Relaxed point defects in RbPb2Br5 (I4/mcm)

Each is one defect in a periodic cell, named by the atoms that it adds and removes. Nearby atoms may have rearranged, and its site needn't be the most stable one. Unless it was free, the lattice is the bulk crystal's, which may come from another functional.

One Br vacancy (Br39Pb16Rb8, charge +1), relaxed in r2SCAN+rVV10:
63
Lattice="-8.3957 -8.3957 0 8.3957 -8.3957 0 0 0 14.404" pbc="T T T"
Br 0.002 -16.787 0.008
Pb -1.376 -13.971 0.004
Br -4.192 -12.595 0.009
Pb 1.365 -11.226 0.005
Pb 2.826 -7.027 0.001
Pb 1.378 -2.822 0.008
Br 1.318 -13.873 1.991
Br -1.279 -11.277 1.991
Br -5.489 -9.689 1.98
Br 2.862 -9.731 2.045
Br -2.903 -7.101 1.961
Br 5.493 -7.103 1.994
Br 1.302 -5.479 1.971
Br -1.282 -2.898 1.969
Rb -0.031 -8.329 3.522
Rb -4.129 -4.228 3.52
Rb -4.183 -12.582 3.573
Rb -8.382 -8.385 3.573
Br -1.138 -13.737 5.227
Br 5.522 -9.653 5.227
Br 2.942 -7.077 5.225
Br -1.289 -5.489 5.208
Br 1.276 -2.926 5.246
Br -2.941 -9.724 5.269
Br -5.521 -7.147 5.268
Br 4.102 -12.561 7.036
Br 0.035 -8.49 7.042
Pb -2.847 -7.051 7.127
Pb 5.682 -6.918 7.086
Pb 1.317 -5.598 7.148
Pb -5.591 -9.797 7.191
Br 4.2 -4.212 7.248
Pb -1.388 -2.88 7.151
Br 8.386 -8.4 7.252
Pb 1.389 -14.077 7.353
Pb -1.479 -11.216 7.357
Pb 3.015 -9.585 7.447
Br 1.334 -11.262 9.135
Br -1.335 -5.533 9.105
Br 1.254 -2.952 9.14
Br -1.282 -13.88 9.214
Br -2.928 -9.663 9.229
Br 5.432 -9.724 9.154
Br 2.873 -7.163 9.153
Br -5.458 -7.13 9.228
Rb -0.013 -8.399 10.822
Rb -4.201 -4.213 10.82
Rb 4.174 -4.204 10.847
Rb -0.001 -0.028 10.846
Br 1.288 -13.891 12.427
Br -1.295 -11.306 12.427
Br -5.489 -9.691 12.429
Br 2.902 -9.691 12.432
Br -2.903 -7.103 12.422
Br 5.495 -7.103 12.433
Br 1.303 -5.501 12.421
Br -1.301 -2.898 12.42
Pb -2.826 -9.769 14.397
Pb 5.568 -9.768 14.402
Br 0.005 -8.392 14.392
Pb -5.571 -7.023 14.4
Pb -1.367 -5.565 14.379
Br -4.194 -4.195 14.389

One Br vacancy (Br39Pb16Rb8, charge -1), relaxed in r2SCAN+rVV10:
63
Lattice="-8.3957 -8.3957 0 8.3957 -8.3957 0 0 0 14.404" pbc="T T T"
Pb 6.157 -9.318 -0.001
Pb -5.34 -6.936 -0.001
Br 1.348 -5.573 1.936
Br 1.317 -14.022 2.007
Br -1.308 -11.22 2.04
Br 2.657 -9.757 1.986
Br -5.611 -9.615 1.959
Br -2.905 -7.02 2.008
Br -1.147 -2.849 1.983
Br 5.348 -7.103 2.085
Rb -4.217 -12.551 3.537
Rb 4.222 -12.492 3.521
Rb 8.368 -8.399 3.62
Rb -0.056 -8.35 3.595
Br -1.318 -13.869 5.233
Br 5.483 -9.678 5.243
Br -5.488 -7.07 5.238
Br 2.888 -7.09 5.238
Br -1.32 -5.452 5.24
Br 1.289 -2.892 5.24
Br 1.273 -11.304 5.254
Br -2.936 -9.675 5.253
Br -0.01 -16.776 7.199
Pb 1.363 -13.941 7.197
Br 4.185 -12.572 7.2
Pb -1.385 -11.218 7.202
Pb 2.804 -9.754 7.201
Pb -5.578 -9.744 7.2
Br -0.019 -8.382 7.201
Pb -2.856 -6.998 7.2
Pb 5.541 -7.004 7.198
Pb 1.364 -5.559 7.199
Br 4.183 -4.187 7.199
Pb -1.375 -2.823 7.2
Br 1.271 -11.301 9.147
Br -2.936 -9.675 9.149
Br -1.32 -13.868 9.164
Br 5.482 -9.678 9.157
Br -5.488 -7.07 9.159
Br 2.89 -7.087 9.16
Br -1.319 -5.452 9.159
Br 1.288 -2.893 9.159
Rb 8.366 -8.399 10.776
Rb -0.054 -8.348 10.804
Rb -4.217 -12.551 10.862
Rb 4.222 -12.492 10.879
Br 5.351 -7.104 12.314
Br 1.318 -14.024 12.394
Br -1.306 -11.221 12.358
Br 2.657 -9.757 12.412
Br -5.612 -9.612 12.44
Br -2.905 -7.019 12.392
Br -1.145 -2.847 12.417
Br 1.347 -5.572 12.464
Pb -1.052 -14.692 14.402
Br -4.18 -12.558 14.4
Br 4.174 -12.571 14.402
Pb 1.166 -11.347 14.4
Pb -2.812 -9.892 14.401
Br -0.086 -8.36 14.401
Pb 2.887 -7.382 14.402
Pb -1.35 -5.501 14.402
Pb 1.516 -3.001 14.401

One Pb vacancy (Br40Pb15Rb8, charge -2), relaxed in r2SCAN+rVV10:
63
Lattice="-8.3957 -8.3957 0 8.3957 -8.3957 0 0 0 14.404" pbc="T T T"
Pb -1.172 -13.775 -0.001
Pb 2.814 -7.171 0.001
Pb -5.627 -7.005 0
Pb -1.423 -5.614 0.001
Br -4.189 -4.221 -0.001
Br 5.611 -6.975 1.93
Br 1.289 -13.973 2.027
Br -1.372 -11.304 2.021
Br -5.519 -9.711 2.01
Br 3.036 -9.551 1.966
Br -2.91 -7.095 2.039
Br 1.299 -5.498 2.001
Br -1.304 -2.905 2.001
Rb 4.127 -12.519 3.477
Rb 0.068 -8.458 3.476
Rb 4.171 -4.223 3.545
Rb -0.03 -0.029 3.538
Br 1.297 -11.294 5.244
Br -1.299 -5.496 5.237
Br -1.293 -13.887 5.252
Br -2.901 -9.684 5.251
Br 5.49 -9.693 5.26
Br -5.489 -7.1 5.251
Br 2.903 -7.096 5.254
Br 1.295 -2.902 5.255
Pb 1.37 -13.968 7.2
Br -4.198 -12.59 7.199
Br 4.195 -12.59 7.201
Pb -1.375 -11.223 7.202
Pb -5.561 -9.758 7.202
Pb 2.832 -9.758 7.201
Br -8.394 -8.394 7.2
Br 0.002 -8.396 7.202
Pb -2.825 -7.021 7.2
Pb 5.566 -7.025 7.199
Pb 1.352 -5.572 7.197
Pb -1.375 -2.844 7.203
Br -1.295 -13.888 9.147
Br 5.491 -9.692 9.145
Br -5.489 -7.101 9.147
Br 2.901 -7.101 9.142
Br 1.294 -2.902 9.147
Br 1.296 -11.295 9.158
Br -2.903 -9.685 9.15
Br -1.299 -5.496 9.163
Rb 4.129 -12.524 10.924
Rb 0.072 -8.459 10.925
Rb 8.367 -8.422 10.863
Rb 4.171 -4.222 10.858
Br 1.29 -13.974 12.377
Br -1.376 -11.304 12.372
Br -5.518 -9.712 12.391
Br 3.036 -9.554 12.436
Br -2.903 -7.096 12.363
Br 1.299 -5.501 12.402
Br -1.303 -2.905 12.398
Br 5.609 -6.977 12.472
Pb -2.781 -9.811 14.396
Pb 5.405 -9.804 14.399
Br -0.028 -8.383 14.401
Br 4.16 -4.161 14.402
Pb 1.361 -2.849 14.402
Br 0.031 -0.035 14.401

One Pb vacancy (Br40Pb15Rb8, charge -1, atomic moments summing to 0.8 μB), relaxed in r2SCAN+rVV10:
63
Lattice="-8.3957 -8.3957 0 8.3957 -8.3957 0 0 0 14.404" pbc="T T T"
Pb -1.172 -13.78 0.002
Br 0.012 -8.401 0
Pb -5.629 -7.036 0.001
Pb -1.438 -5.621 0
Br 4.143 -4.179 0
Pb 1.358 -2.843 0
Br 0.022 -0.054 0
Br 5.614 -6.987 1.927
Br 1.236 -13.97 1.982
Br -1.366 -11.365 1.977
Br -5.503 -9.701 1.989
Br 3.135 -9.444 1.996
Br -2.918 -7.107 2.012
Br 1.285 -5.488 2.005
Br -1.301 -2.909 2.002
Rb 4.133 -12.551 3.503
Rb 0.037 -8.453 3.503
Rb 4.173 -4.213 3.573
Rb -0.014 -0.03 3.574
Br -1.293 -13.887 5.242
Br 1.305 -11.287 5.219
Br -2.897 -9.693 5.226
Br 5.491 -9.695 5.248
Br -5.495 -7.096 5.229
Br 2.9 -7.1 5.247
Br -1.306 -5.497 5.222
Br 1.295 -2.905 5.245
Pb 1.367 -13.973 7.198
Br -4.196 -12.589 7.201
Br 4.195 -12.592 7.202
Pb -1.378 -11.227 7.201
Pb -5.566 -9.765 7.202
Pb 2.834 -9.758 7.203
Br -8.392 -8.395 7.2
Br 0 -8.397 7.199
Pb -2.826 -7.021 7.199
Pb 5.569 -7.025 7.199
Pb 1.35 -5.577 7.199
Pb -1.381 -2.846 7.203
Br -1.294 -13.887 9.158
Br 1.303 -11.287 9.183
Br -2.894 -9.695 9.175
Br 5.491 -9.693 9.155
Br -5.497 -7.095 9.174
Br 2.896 -7.1 9.153
Br -1.306 -5.497 9.176
Br 1.293 -2.904 9.158
Rb 4.174 -4.212 10.829
Rb -0.014 -0.03 10.828
Rb 4.133 -12.553 10.895
Rb 0.036 -8.453 10.899
Br 1.233 -13.973 12.421
Br -1.367 -11.366 12.427
Br -5.501 -9.699 12.413
Br 3.125 -9.449 12.399
Br -2.917 -7.108 12.391
Br 1.284 -5.487 12.393
Br -1.296 -2.914 12.392
Br 5.62 -6.982 12.479
Br 4.18 -12.574 14.4
Pb -2.82 -9.824 14.402
Pb 5.476 -9.843 14.391
Pb 2.759 -7.093 14.396

One interstitial Br atom (Br41Pb16Rb8, charge +1), relaxed in r2SCAN+rVV10:
65
Lattice="-8.3957 -8.3957 0 8.3957 -8.3957 0 0 0 14.404" pbc="T T T"
Br -4.127 -4.137 0.051
Br 2.92 -9.636 1.842
Br -1.177 -2.355 1.819
Br 1.22 -13.877 1.85
Br -1.292 -11.293 1.87
Br -5.501 -9.681 1.871
Br -2.901 -7.152 1.884
Br 5.496 -7.046 1.863
Br 1.38 -5.425 1.872
Rb 0.076 -8.523 3.466
Rb -4.156 -12.559 3.562
Rb 3.788 -12.569 3.553
Br -1.349 -4.163 3.57
Rb 0.071 -16.598 3.651
Br -1.297 -13.827 5.249
Br 5.501 -9.561 5.241
Br 1.224 -11.25 5.263
Br -2.888 -9.681 5.258
Br -5.473 -7.1 5.272
Br 2.909 -7.035 5.252
Br -1.144 -5.975 5.307
Br 1.384 -2.902 5.254
Br -4.119 -4.198 7.049
Pb 1.35 -13.9 7.235
Pb -1.356 -11.163 7.22
Pb -5.576 -9.797 7.201
Pb 2.827 -9.707 7.189
Br -8.368 -8.38 7.218
Pb 5.584 -6.998 7.182
Pb -1.384 -2.74 7.213
Br -4.172 -12.567 7.264
Br 0.032 -8.396 7.26
Pb 1.46 -5.534 7.308
Pb -3.015 -7.104 7.446
Br 1.369 -11.303 9.146
Br -1.226 -13.863 9.164
Br 5.518 -9.691 9.159
Br -2.891 -9.626 9.227
Br 2.966 -7.115 9.21
Br -5.481 -7.011 9.215
Br -1.318 -5.467 9.155
Br 1.273 -2.896 9.197
Rb 0.016 -16.757 10.76
Rb -4.151 -12.561 10.766
Rb 0.026 -8.357 10.764
Rb -4.161 -4.167 10.759
Br 2.904 -9.714 12.306
Br -5.437 -9.615 12.32
Br 5.491 -7.092 12.3
Br 1.281 -5.431 12.339
Br 1.36 -13.817 12.375
Br -1.235 -11.254 12.361
Br -2.874 -7.035 12.367
Br -1.319 -2.865 12.371
Pb 5.36 -9.641 14.073
Pb 1.452 -2.794 14.222
Br 0.022 -16.728 14.26
Pb -1.362 -13.965 14.305
Br -4.177 -12.549 14.276
Pb 1.341 -11.23 14.283
Pb -2.803 -9.722 14.342
Br 0.025 -8.342 14.311
Pb -5.585 -7.041 14.33
Pb 2.826 -6.923 14.337
Pb -1.389 -5.588 14.313

One interstitial Br atom (Br41Pb16Rb8, charge -1), relaxed in r2SCAN+rVV10:
65
Lattice="-8.3957 -8.3957 0 8.3957 -8.3957 0 0 0 14.404" pbc="T T T"
Pb -5.282 -7.472 0.609
Br -0.905 -11.647 1.63
Br 2.83 -9.608 1.883
Br 5.44 -7.029 1.895
Br 1.306 -5.492 1.935
Br -1.408 -2.781 1.977
Br 1.486 -14.092 2.142
Br -3.246 -9.37 2.098
Br -6.377 -9.913 2.246
Br -2.731 -6.239 2.265
Rb -4.181 -12.459 3.5
Rb -0.15 -8.401 3.5
Rb 4.009 -12.243 3.673
Rb 8.066 -8.226 3.698
Br 2.822 -7.017 5.242
Br -1.382 -13.771 5.297
Br 1.173 -11.204 5.296
Br 5.428 -9.623 5.339
Br -5.488 -7.123 5.3
Br -1.269 -5.445 5.394
Br 1.252 -2.919 5.396
Br -2.92 -9.674 5.469
Br -0.038 -16.752 7.235
Pb 1.346 -13.931 7.212
Br 4.156 -12.561 7.214
Pb 1.326 -5.516 7.24
Br -4.231 -12.559 7.308
Pb -5.616 -9.715 7.292
Pb 2.776 -9.684 7.261
Br -0.035 -8.359 7.31
Pb -2.871 -6.975 7.289
Pb 5.491 -6.965 7.259
Pb -1.399 -2.796 7.32
Pb -1.392 -11.191 7.389
Br -1.29 -13.903 9.201
Br 1.32 -11.299 9.204
Br 5.445 -9.651 9.232
Br 2.903 -7.102 9.205
Br -5.542 -7.043 9.22
Br -2.945 -9.643 9.349
Br -1.35 -5.443 9.278
Br 1.243 -2.855 9.275
Rb 0.029 -16.744 10.849
Rb -4.216 -12.572 10.834
Rb -0.031 -8.357 10.842
Rb 4.165 -12.614 10.851
Br -0.887 -11.682 12.073
Br 2.883 -9.609 12.283
Br 5.442 -7.081 12.285
Br 1.329 -5.506 12.308
Br -1.315 -2.855 12.312
Br -5.501 -9.683 12.532
Br -2.96 -7.107 12.556
Br 1.592 -14.171 12.682
Pb -2.55 -10.026 13.901
Pb -1.22 -14.091 14.229
Pb 1.511 -11.377 14.204
Br 4.263 -12.474 14.313
Pb 5.538 -9.744 14.341
Br 8.317 -8.445 14.318
Pb 2.845 -7.021 14.318
Pb 1.224 -2.909 14.329
Br -4.196 -12.571 14.361
Br -0.029 -8.364 14.366
Pb -1.351 -5.473 14.382

One interstitial Rb atom (Br40Pb16Rb9, charge +1), relaxed in r2SCAN+rVV10:
65
Lattice="-8.3957 -8.3957 0 8.3957 -8.3957 0 0 0 14.404" pbc="T T T"
Br -0.192 -8.311 0.264
Br -3.33 -6.251 1.707
Br 1.337 -13.851 1.846
Br -1.325 -11.474 1.795
Br 3.009 -9.74 1.813
Br -5.425 -9.611 1.885
Br 5.523 -7.114 1.916
Br 1.315 -5.385 1.916
Br -1.33 -2.859 1.868
Rb -2.399 -8.726 3.061
Rb -8.354 -8.397 3.571
Rb 4.214 -4.275 3.58
Rb 4.121 -12.34 3.739
Rb 0.774 -8.278 3.702
Br -1.322 -5.698 5.122
Br -5.425 -7.184 5.201
Br -1.288 -13.917 5.312
Br 1.26 -11.322 5.287
Br 5.574 -9.655 5.26
Br 1.342 -2.978 5.296
Br 3.155 -7.02 5.371
Br -3.096 -10.043 5.662
Pb 1.428 -14.042 7.157
Br 0.011 -8.464 7.151
Pb -2.815 -7.108 7.247
Br -4.168 -4.247 7.165
Pb -1.341 -2.879 7.173
Br 0.039 -0.047 7.232
Pb 2.874 -9.791 7.302
Pb 5.626 -7.047 7.3
Pb 1.417 -5.592 7.31
Pb -5.625 -9.848 7.389
Pb -1.266 -11.356 7.512
Br 4.184 -4.319 7.463
Br 1.369 -11.312 9.249
Br 5.524 -9.773 9.179
Br 2.869 -7.241 9.237
Br -5.468 -7.13 9.192
Br -1.294 -5.546 9.155
Br -1.187 -13.924 9.284
Br -2.889 -9.709 9.318
Br 1.199 -3.024 9.275
Rb -4.159 -4.234 10.644
Rb -0.052 -8.355 10.75
Rb 4.175 -4.296 10.82
Rb 0.003 -0.019 10.781
Br -1.264 -11.302 12.239
Br 1.219 -13.842 12.284
Br -5.471 -9.731 12.296
Br -2.885 -7.108 12.346
Br -1.189 -2.888 12.332
Br 2.701 -9.462 12.357
Br 5.452 -7.127 12.362
Br 1.282 -5.529 12.37
Br 4.103 -12.36 13.914
Pb -2.887 -9.867 13.982
Pb -5.603 -6.961 14.239
Pb -1.311 -5.461 14.217
Pb 1.386 -11.247 14.253
Pb 5.588 -9.76 14.286
Br -8.355 -8.396 14.329
Pb 2.842 -7.044 14.301
Br 4.186 -4.199 14.311
Pb 1.382 -2.828 14.339
Pb -1.334 -14.028 14.351

One interstitial Pb atom (Br40Pb17Rb8, charge +4), relaxed in r2SCAN+rVV10:
65
Lattice="-8.3957 -8.3957 0 8.3957 -8.3957 0 0 0 14.404" pbc="T T T"
Br -8.23 -8.357 0.04
Br 1.247 -13.676 1.783
Br 2.99 -9.606 1.766
Br 5.516 -7.121 1.765
Br -3.003 -6.954 1.812
Br 1.295 -5.513 1.768
Br -1.291 -2.889 1.782
Br -1.833 -10.861 2.113
Pb -4.178 -9.172 3.087
Rb -0.195 -16.571 3.534
Rb 4.121 -12.399 3.469
Rb 0.271 -8.445 3.508
Rb 4.251 -4.654 3.566
Br 1.937 -2.283 4.554
Br 0.141 -4.139 4.812
Br -1.616 -5.871 4.921
Br -5.383 -7.077 5.007
Br -1.226 -13.805 5.257
Br 1.315 -11.279 5.267
Br 5.516 -9.674 5.268
Br 2.93 -7.174 5.337
Br -2.666 -9.456 5.361
Pb 1.429 -13.927 7.142
Br -4.195 -12.505 7.089
Br -8.287 -8.425 7.091
Pb 2.867 -9.753 7.177
Pb 5.615 -7.041 7.155
Br -4.117 -4.215 7.16
Br 0.056 -8.33 7.291
Pb -1.227 -11.351 7.38
Pb -1.409 -2.696 7.381
Pb -5.434 -9.674 7.458
Pb 1.523 -5.664 7.461
Pb -2.786 -6.989 7.558
Br -1.217 -13.86 9.113
Br 1.301 -11.374 9.139
Br -2.881 -9.665 9.233
Br -5.445 -7.087 9.179
Br 1.359 -2.856 9.185
Br 5.532 -9.588 9.251
Br 3.078 -7.091 9.299
Br -1.185 -5.374 9.263
Rb 0.041 -16.734 10.735
Rb 4.231 -12.495 10.708
Rb -4.138 -12.569 10.753
Rb 0.107 -8.374 10.759
Br 1.242 -13.781 12.193
Br -1.246 -11.285 12.237
Br -2.879 -7.031 12.206
Br -5.49 -9.621 12.292
Br 2.987 -9.586 12.262
Br 5.608 -7.031 12.316
Br 1.297 -5.386 12.3
Br -1.149 -2.859 12.299
Pb -2.749 -9.616 13.892
Pb 1.278 -2.882 14.04
Pb -5.65 -6.77 14.098
Pb -1.263 -5.509 14.141
Br 4.219 -12.523 14.192
Pb 1.504 -11.119 14.183
Pb -1.355 -13.881 14.255
Pb 5.615 -9.682 14.293
Br -0.037 -8.367 14.307
Pb 2.937 -6.946 14.261
Br -4.216 -12.479 14.372

One interstitial Pb atom (Br40Pb17Rb8, charge +2), relaxed in r2SCAN+rVV10:
65
Lattice="-8.3957 -8.3957 0 8.3957 -8.3957 0 0 0 14.404" pbc="T T T"
Br 1.276 -5.475 1.842
Br -1.287 -2.916 1.837
Br 1.336 -13.934 1.92
Br -1.365 -11.232 1.929
Br -5.805 -9.964 1.903
Br 2.921 -9.666 1.913
Br 5.466 -7.12 1.913
Br -2.635 -6.802 1.911
Rb 4.197 -12.423 3.603
Pb -4.178 -8.43 3.566
Rb 0.174 -8.392 3.607
Rb 8.222 -8.395 3.602
Rb 4.195 -4.368 3.607
Br -2.641 -9.934 5.338
Br 5.476 -9.673 5.289
Br 2.931 -7.125 5.29
Br -5.716 -6.874 5.294
Br -1.332 -5.544 5.292
Br 1.352 -2.861 5.291
Br -1.275 -13.874 5.354
Br 1.283 -11.315 5.356
Pb 1.396 -5.594 7.238
Pb -1.383 -2.815 7.234
Br -4.191 -12.588 7.281
Pb 2.851 -9.759 7.253
Br -8.375 -8.401 7.269
Br 0.002 -8.395 7.285
Pb 5.559 -7.043 7.252
Br -4.191 -4.215 7.271
Pb -5.623 -9.831 7.433
Pb -2.754 -6.974 7.43
Pb 1.289 -13.88 7.511
Pb -1.269 -11.327 7.538
Br 5.49 -9.685 9.202
Br 2.923 -7.116 9.207
Br -1.291 -13.906 9.309
Br 1.313 -11.302 9.309
Br -2.905 -9.683 9.29
Br -5.48 -7.111 9.28
Br -1.265 -5.468 9.276
Br 1.271 -2.932 9.276
Rb 4.197 -12.56 10.8
Rb 0.038 -8.399 10.803
Rb 8.361 -8.396 10.799
Rb 4.2 -4.235 10.802
Br 1.265 -13.862 12.333
Br -1.272 -11.323 12.335
Br -5.486 -9.675 12.323
Br -2.918 -7.108 12.325
Br 1.307 -5.509 12.287
Br -1.314 -2.89 12.288
Br 2.904 -9.681 12.403
Br 5.48 -7.103 12.402
Pb -1.274 -5.475 14.072
Pb 1.268 -2.921 14.064
Pb -2.773 -9.827 14.169
Pb -5.635 -6.956 14.177
Br 0 -16.783 14.322
Br -4.201 -12.576 14.331
Br 4.184 -12.6 14.326
Pb 5.552 -9.748 14.348
Br -0.02 -8.395 14.334
Pb -1.397 -13.982 14.377
Pb 1.39 -11.201 14.377
Pb 2.836 -7.038 14.352

One interstitial Pb atom (Br40Pb17Rb8, charge +3, atomic moments summing to 0.8 μB), relaxed in r2SCAN+rVV10:
65
Lattice="-8.3957 -8.3957 0 8.3957 -8.3957 0 0 0 14.404" pbc="T T T"
Br 1.26 -5.459 1.826
Br -1.275 -2.927 1.828
Br 1.329 -13.925 1.902
Br -1.364 -11.234 1.914
Br -5.775 -9.942 1.948
Br 2.927 -9.659 1.89
Br 5.459 -7.132 1.889
Br -2.683 -6.819 1.966
Rb 4.196 -12.383 3.604
Pb -4.176 -8.441 3.578
Rb 0.206 -8.389 3.606
Rb 8.191 -8.393 3.603
Rb 4.195 -4.411 3.606
Br -5.684 -6.878 5.232
Br -2.651 -9.934 5.283
Br 5.47 -9.667 5.313
Br 2.938 -7.137 5.315
Br -1.328 -5.537 5.307
Br 1.352 -2.863 5.301
Br -1.261 -13.859 5.37
Br 1.273 -11.325 5.365
Pb -1.374 -2.816 7.238
Br -4.18 -12.579 7.271
Pb 2.854 -9.757 7.258
Br -8.358 -8.389 7.255
Br -0.01 -8.409 7.27
Pb 5.555 -7.045 7.254
Pb 1.396 -5.594 7.251
Br -4.2 -4.224 7.264
Pb 1.294 -13.883 7.521
Pb -1.262 -11.326 7.538
Pb -5.642 -9.851 7.459
Pb -2.735 -6.952 7.457
Br 5.491 -9.684 9.211
Br 2.922 -7.121 9.215
Br -1.268 -13.877 9.276
Br 1.283 -11.321 9.286
Br -2.89 -9.696 9.269
Br -5.486 -7.105 9.272
Br -1.257 -5.461 9.288
Br 1.265 -2.936 9.288
Rb 4.197 -12.559 10.8
Rb 0.04 -8.397 10.804
Rb 8.359 -8.393 10.798
Rb 4.2 -4.239 10.802
Br 1.256 -13.855 12.322
Br -1.266 -11.328 12.323
Br -5.503 -9.687 12.337
Br -2.91 -7.1 12.331
Br 1.275 -5.476 12.324
Br -1.281 -2.915 12.314
Br 2.904 -9.679 12.396
Br 5.482 -7.11 12.397
Pb -2.757 -9.846 14.142
Pb -1.282 -5.482 14.068
Pb 1.265 -2.916 14.066
Pb -5.655 -6.935 14.15
Br -4.214 -12.568 14.34
Pb 5.547 -9.746 14.342
Br -8.385 -8.399 14.337
Br -0.037 -8.381 14.348
Pb 2.841 -7.041 14.349
Br -4.201 -4.214 14.332
Pb -1.395 -13.983 14.366
Pb 1.383 -11.203 14.372

One interstitial Pb atom (Br40Pb17Rb8, charge +1, atomic moments summing to 0.5 μB), relaxed in r2SCAN+rVV10:
65
Lattice="-8.3957 -8.3957 0 8.3957 -8.3957 0 0 0 14.404" pbc="T T T"
Br 2.849 -9.596 1.912
Br 5.399 -7.046 1.913
Br 1.267 -5.466 1.881
Br -1.348 -2.848 1.907
Br 1.208 -13.799 1.954
Br -1.417 -11.171 1.97
Br -6.178 -10.062 2.258
Br -2.532 -6.424 2.254
Pb -3.53 -9.068 2.486
Rb 4.072 -12.381 3.656
Rb 0.166 -8.345 3.7
Rb 8.181 -8.264 3.658
Rb 4.148 -4.366 3.702
Br -5.428 -7.168 5.138
Br -1.309 -13.855 5.308
Br 1.264 -11.286 5.306
Br 5.503 -9.702 5.291
Br 2.927 -7.125 5.332
Br -2.783 -9.815 5.415
Br -1.191 -5.509 5.417
Br 1.312 -3.009 5.42
Pb 1.436 -14.026 7.155
Br -8.344 -8.42 7.2
Br -4.174 -4.25 7.199
Pb -1.337 -2.859 7.247
Pb -5.555 -9.811 7.341
Pb 2.852 -9.777 7.286
Br 0.034 -8.434 7.318
Pb 5.58 -7.052 7.289
Pb -2.785 -7.039 7.335
Pb 1.393 -5.594 7.333
Br 4.234 -4.235 7.322
Pb -1.263 -11.334 7.427
Br -1.226 -13.945 9.234
Br 1.35 -11.37 9.233
Br 5.511 -9.71 9.214
Br -5.476 -7.118 9.194
Br -2.884 -9.711 9.313
Br 2.976 -7.177 9.273
Br -1.292 -5.501 9.287
Br 1.301 -2.907 9.291
Rb -4.174 -12.614 10.807
Rb 4.191 -12.557 10.775
Rb 0.018 -8.421 10.804
Rb 8.358 -8.387 10.777
Br -1.063 -11.532 12.236
Br 1.275 -5.471 12.312
Br 1.37 -13.959 12.386
Br 2.871 -9.661 12.402
Br -5.595 -9.582 12.399
Br 5.464 -7.068 12.404
Br -3.008 -6.995 12.401
Br -1.357 -2.84 12.36
Pb -2.877 -9.718 13.747
Pb -1.296 -5.442 14.242
Pb 1.244 -2.893 14.241
Pb 2.796 -6.999 14.324
Br -0.039 -16.721 14.393
Pb -1.411 -13.943 14.357
Br 4.129 -12.551 14.394
Br -4.251 -12.469 14.364
Pb 1.352 -11.188 14.356
Pb 5.519 -9.717 14.377
Br -0.119 -8.342 14.361
Pb -5.65 -6.939 14.362

Br in place of one Rb atom (Br41Pb16Rb7, charge -2), relaxed in r2SCAN+rVV10:
64
Lattice="-8.3957 -8.3957 0 8.3957 -8.3957 0 0 0 14.404" pbc="T T T"
Pb -1.379 -14.039 0.111
Pb 5.641 -9.771 0.101
Pb -5.632 -7.008 0.111
Pb 1.387 -2.759 0.108
Br 1.306 -13.723 1.926
Br -5.337 -9.697 1.929
Br 5.336 -7.096 1.931
Br -1.305 -3.058 1.921
Br -1.324 -11.268 1.972
Br 2.871 -9.719 1.966
Br -2.874 -7.068 1.967
Br 1.323 -5.522 1.975
Br 0.005 -16.782 3.596
Rb -4.196 -12.593 3.6
Rb 0 -8.395 3.598
Rb -4.192 -4.191 3.594
Br 1.329 -11.267 5.226
Br -2.869 -9.719 5.229
Br 2.877 -7.071 5.228
Br -1.32 -5.519 5.225
Br -1.299 -13.729 5.27
Br 5.349 -9.693 5.268
Br -5.335 -7.091 5.266
Br 1.303 -3.055 5.268
Pb 1.386 -14.032 7.088
Pb -5.635 -9.778 7.09
Pb 5.645 -7.013 7.092
Pb -1.38 -2.761 7.094
Br -4.196 -12.592 7.236
Pb -1.348 -11.261 7.218
Pb 2.868 -9.74 7.203
Br 0.004 -8.395 7.211
Pb -2.859 -7.047 7.203
Pb 1.356 -5.529 7.216
Br -4.194 -4.195 7.228
Br -8.392 -8.392 7.293
Br -1.305 -13.892 9.17
Br 1.302 -11.321 9.17
Br -2.922 -9.689 9.178
Br 5.504 -9.703 9.165
Br -5.496 -7.08 9.164
Br 2.928 -7.1 9.177
Br -1.295 -5.467 9.173
Br 1.31 -2.892 9.17
Rb 4.199 -12.591 10.798
Rb -8.392 -8.392 10.8
Rb 0.002 -8.395 10.8
Rb 4.198 -4.197 10.805
Br 1.31 -13.893 12.436
Br -1.297 -11.321 12.43
Br -5.499 -9.704 12.434
Br 2.926 -9.691 12.426
Br -2.926 -7.097 12.427
Br 5.501 -7.087 12.437
Br 1.295 -5.47 12.431
Br -1.31 -2.896 12.432
Br 0.001 0.001 14.301
Pb 1.346 -11.26 14.384
Pb -2.866 -9.745 14.396
Br -0.004 -8.394 14.391
Pb 2.86 -7.049 14.401
Pb -1.351 -5.526 14.384
Br -4.197 -4.196 14.37
Br 4.198 -4.198 14.375
